Relaxed surfaces of YMoO3 (Pnma)

Miller indices refer to the conventional cell with roughly a = 5.9 Å, b = 8.1 Å, c = 5.5 Å. A slab's termination, or an adsorbate's site, needn't be the most stable one. Unless it was free, the lattice is the bulk crystal's, which may come from another functional.

A (121) slab with H added as an adsorbate (HMo12O36Y12, net moment 1 μB), relaxed in r2SCAN+U with the first 20 atoms held:
61
Lattice="7.9475 0 0 -0.5231 11.1595 0 0 0 23.2679" pbc="T T F"
O 6.983 9.567 6.525
O 3.917 1.978 6.77
O -0.079 3.554 6.762
O 4.154 7.399 6.822
O 2.024 5.47 7.064
Y 2.03 2.985 7.409
Y 5.924 2.89 7.489
Mo 4.212 0.135 7.628
Mo 0.113 5.422 7.609
Mo -0.266 10.987 7.569
O 6.253 0.691 7.748
O 1.763 10.41 7.709
Mo 3.93 5.651 7.757
Y 2.265 8.243 7.805
Y 5.985 8.182 7.79
O 5.955 5.407 8.061
O 0.22 7.457 8.395
O 4.309 9.484 8.661
O 1.06 1.545 8.793
O 3.409 3.911 8.897
O 3.06 6.7 9.267
O 0.451 4.537 9.384
O 7.426 10.101 9.387
O 3.992 0.809 9.52
O 6.202 2.733 9.708
Y 6.139 0.201 10.082
Y 2.005 0.043 10.219
O 5.952 7.618 10.283
Mo 3.96 8.291 10.348
Mo 0.261 2.704 10.376
Mo 4.209 2.731 10.39
Mo 0 8.292 10.352
O 1.983 8.96 10.413
Y 6.477 5.372 10.5
Y 2.292 5.168 10.683
O 2.238 2.663 11.093
O 4.476 4.666 11.223
O 0.016 0.859 11.34
O 0.506 6.482 11.321
O 4.772 9.866 11.454
O 7.424 3.889 11.947
O 4.862 1.604 12.016
O 3.624 7.15 12.073
O -0.207 9.18 12.306
O 2.041 11.081 12.541
Y 5.695 8.354 12.822
Y 1.985 8.491 12.911
O 2.261 4.75 13.022
O 6.225 6.205 12.98
Mo 0.475 0.059 13.11
Mo 4.283 5.365 13.108
Mo 0.313 5.629 13.164
Mo 4.042 11.064 13.171
Y 2.729 2.539 13.303
Y 6.486 2.537 13.386
O 6.451 0.126 13.616
O 0.706 1.886 13.931
O 3.851 9.289 13.909
O 4.685 3.627 14.026
O 1.009 7.083 14.162
H 3.982 0.94 14.495
